Relaxed surfaces of Zn5Ga20O2N22 (Imm2)

Miller indices refer to the conventional cell with roughly a = 6.4 Å, b = 36.7 Å, c = 5.2 Å. A slab's termination, or an adsorbate's site, needn't be the most stable one. Unless it was free, the lattice is the bulk crystal's, which may come from another functional.

A (010) slab (40 Ga, 44 N, 4 O and 10 Zn atoms), relaxed in r2SCAN:
98
Lattice="8.2721 0 0 1.6826 8.0992 0 0 0 32.285" pbc="T T F"
Zn 4.461 4.686 8.121
N 5.549 3.347 8.815
N 2.062 7.632 8.756
O 3.009 1.361 8.954
Zn 6.769 1.847 8.996
O 8.01 5.43 8.955
Zn 0.987 3.961 9.085
Zn 5.875 7.939 9.085
Zn 3.177 6.261 9.162
N 2.78 4.35 9.641
N 5.13 6.262 9.641
Ga 1.315 0.884 9.681
Ga 8.821 6.991 9.682
N 5.895 0.313 9.763
N 8.449 2.391 9.763
Ga 3.924 2.765 9.786
Ga 6.449 4.819 9.787
N 1.839 0.29 11.545
N 9.296 6.358 11.546
Ga 5.564 0.786 11.59
N 4.324 2.31 11.615
Ga 8.053 2.812 11.589
N 6.813 4.335 11.616
Ga 2.276 4.848 11.553
Ga 4.745 6.856 11.553
N 7.221 1.292 12.491
Ga 2.661 1.786 12.482
N 1.449 3.333 12.471
Ga 5.157 3.828 12.501
N 3.919 5.349 12.472
Ga 7.664 5.857 12.485
N 6.397 7.358 12.471
Ga 1.872 7.866 12.457
N 3.078 1.294 14.322
Ga 6.811 1.798 14.321
N 5.569 3.32 14.331
Ga 1.031 3.831 14.313
N 8.061 5.349 14.327
Ga 3.509 5.852 14.315
N 2.274 7.373 14.311
Ga 5.995 7.868 14.313
N 5.968 0.282 15.217
Ga 1.425 0.786 15.223
N 8.466 2.315 15.22
Ga 3.914 2.809 15.228
N 2.68 4.335 15.223
Ga 6.406 4.836 15.23
N 5.163 6.355 15.22
Ga 8.898 6.865 15.225
N 1.838 0.286 17.062
Ga 5.564 0.787 17.055
N 4.322 2.305 17.065
Ga 8.056 2.816 17.06
N 6.81 4.332 17.068
Ga 2.267 4.836 17.062
N 9.307 6.365 17.065
Ga 4.755 6.858 17.057
N 7.219 1.299 17.958
Ga 2.668 1.803 17.97
N 1.433 3.324 17.974
Ga 5.153 3.819 17.972
N 3.92 5.344 17.963
Ga 7.652 5.847 17.964
N 6.41 7.37 17.954
Ga 1.872 7.88 17.972
N 3.078 1.299 19.813
Ga 6.823 1.807 19.8
N 5.555 3.308 19.814
Ga 1.031 3.817 19.828
N 8.063 5.342 19.794
Ga 3.503 5.836 19.803
N 2.291 7.382 19.814
Ga 5.998 7.878 19.784
N 5.972 0.285 20.669
Ga 1.435 0.798 20.732
N 8.455 2.308 20.739
Ga 3.903 2.807 20.732
N 2.68 4.34 20.74
Ga 6.405 4.836 20.695
N 5.166 6.36 20.67
Ga 8.894 6.861 20.696
Ga 5.608 0.769 22.498
N 6.736 4.363 22.522
N 9.29 6.441 22.522
Ga 4.766 6.814 22.499
N 1.939 0.3 22.644
N 4.289 2.212 22.644
Ga 7.98 2.941 22.603
Ga 2.157 4.934 22.603
Zn 2.336 2.212 23.123
Zn 5.034 3.889 23.2
Zn 1.828 8.011 23.2
O 7.168 1.38 23.33
O 3.85 5.411 23.331
Zn 7.61 5.897 23.289
N 1.22 3.583 23.529
N 6.39 7.397 23.47
Zn 3.62 0.637 24.164

A (010) slab (20 Ga, 22 N, 2 O and 5 Zn atoms), relaxed in r2SCAN with the first 24 atoms held:
49
Lattice="5.2206 0 0 0 6.4166 0 0 0 30.4751" pbc="T T F"
N 0.897 1.6 11.547
N 0.897 4.817 11.547
Ga 2.862 1.605 11.585
Ga 2.862 4.811 11.585
Ga 0.251 0 12.47
N 3.509 0 12.492
Ga 0.252 3.208 12.463
N 3.509 3.208 12.494
N 0.898 0 14.31
Ga 2.86 0 14.325
N 0.897 3.208 14.306
Ga 2.86 3.208 14.326
Ga 0.25 1.605 15.217
N 3.508 1.604 15.231
Ga 0.25 4.812 15.217
N 3.508 4.813 15.231
N 0.897 1.604 17.054
Ga 2.86 1.604 17.068
N 0.897 4.812 17.054
Ga 2.86 4.813 17.068
Ga 0.25 0 17.959
N 3.508 0 17.979
Ga 0.25 3.208 17.96
N 3.508 3.208 17.975
Zn 4.806 0 7.326
N 0.808 0 8.789
Zn 2.729 0 8.943
O 0.806 3.208 8.926
Zn 2.733 3.208 9.106
Ga 0.189 1.602 9.73
N 3.51 1.593 9.742
Ga 0.189 4.814 9.73
N 3.51 4.824 9.742
N 0.898 0 19.792
Ga 2.862 0 19.829
N 0.902 3.208 19.791
Ga 2.869 3.208 19.824
Ga 0.252 1.607 20.705
N 3.51 1.602 20.72
Ga 0.252 4.809 20.705
N 3.51 4.815 20.72
N 0.918 1.603 22.535
N 0.918 4.814 22.535
Ga 2.827 1.645 22.599
Ga 2.827 4.772 22.599
Zn 0.12 0 23.194
O 3.437 0 23.33
Zn 0.121 3.208 23.261
N 3.471 3.208 23.438
